Relaxed crystal structures

La2O (P4/mmm), relaxed in r2SCAN+rVV10:
{"group": "P4/mmm", "cell": {"a": 3.654, "c": 5.107}, "sites": [["La", "1a", 0, 0, 0], ["La", "1d", 0.5, 0.5, 0.5], ["O", "1b", 0, 0, 0.5]]}

LiLaC (P4/mmm), relaxed in r2SCAN+rVV10:
{"group": "P4/mmm", "cell": {"a": 3.755, "c": 4.273}, "sites": [["Li", "1a", 0, 0, 0], ["La", "1d", 0.5, 0.5, 0.5], ["C", "1b", 0, 0, 0.5]]}

LiSrN (P4/mmm), relaxed in r2SCAN+rVV10:
{"group": "P4/mmm", "cell": {"a": 3.764, "c": 3.876}, "sites": [["Li", "1a", 0, 0, 0], ["Sr", "1d", 0.5, 0.5, 0.5], ["N", "1b", 0, 0, 0.5]]}

LiPdH (P4/mmm), relaxed in r2SCAN+rVV10:
{"group": "P4/mmm", "cell": {"a": 2.769, "c": 3.898}, "sites": [["Li", "1a", 0, 0, 0], ["Pd", "1d", 0.5, 0.5, 0.5], ["H", "1b", 0, 0, 0.5]]}

CoPdN (P4/mmm), relaxed in r2SCAN:
{"group": "P4/mmm", "cell": {"a": 2.769, "c": 4.164}, "sites": [["Pd", "1a", 0, 0, 0], ["Co", "1d", 0.5, 0.5, 0.5], ["N", "1b", 0, 0, 0.5]]}

TiNF (P4/mmm), relaxed in r2SCAN+rVV10:
{"group": "P4/mmm", "cell": {"a": 2.853, "c": 3.935}, "sites": [["F", "1a", 0, 0, 0], ["N", "1d", 0.5, 0.5, 0.5], ["Ti", "1b", 0, 0, 0.5]]}

HfNF (P4/mmm), relaxed in r2SCAN+rVV10:
{"group": "P4/mmm", "cell": {"a": 3.066, "c": 4.163}, "sites": [["F", "1a", 0, 0, 0], ["N", "1d", 0.5, 0.5, 0.5], ["Hf", "1b", 0, 0, 0.5]]}

NbNF (P4/mmm), relaxed in r2SCAN:
{"group": "P4/mmm", "cell": {"a": 2.965, "c": 4.136}, "sites": [["F", "1a", 0, 0, 0], ["N", "1d", 0.5, 0.5, 0.5], ["Nb", "1b", 0, 0, 0.5]]}

NbNF (P4/mmm), relaxed in r2SCAN+rVV10:
{"group": "P4/mmm", "cell": {"a": 2.96, "c": 4.124}, "sites": [["F", "1a", 0, 0, 0], ["N", "1d", 0.5, 0.5, 0.5], ["Nb", "1b", 0, 0, 0.5]]}

VNF (P4/mmm), relaxed in r2SCAN:
{"group": "P4/mmm", "cell": {"a": 2.772, "c": 3.898}, "sites": [["F", "1a", 0, 0, 0], ["N", "1d", 0.5, 0.5, 0.5], ["V", "1b", 0, 0, 0.5]]}

NbCF (P4/mmm), relaxed in r2SCAN:
{"group": "P4/mmm", "cell": {"a": 3.043, "c": 4.137}, "sites": [["F", "1a", 0, 0, 0], ["C", "1d", 0.5, 0.5, 0.5], ["Nb", "1b", 0, 0, 0.5]]}

ScOF (P4/mmm), relaxed in r2SCAN+rVV10:
{"group": "P4/mmm", "cell": {"a": 3.005, "c": 4.037}, "sites": [["F", "1a", 0, 0, 0], ["O", "1d", 0.5, 0.5, 0.5], ["Sc", "1b", 0, 0, 0.5]]}

MoNF (Pmma), relaxed in r2SCAN:
{"group": "Pmma", "cell": {"a": 4.037, "b": 4.092, "c": 4.161}, "sites": [["Mo", "2e", 0.25, 0, 0.225], ["N", "2e", 0.25, 0, 0.7284], ["F", "2f", 0.25, 0.5, 0.2315]]}

NbON (P4/mmm), relaxed in r2SCAN+rVV10:
{"group": "P4/mmm", "cell": {"a": 3.016, "c": 3.865}, "sites": [["O", "1a", 0, 0, 0], ["N", "1d", 0.5, 0.5, 0.5], ["Nb", "1b", 0, 0, 0.5]]}
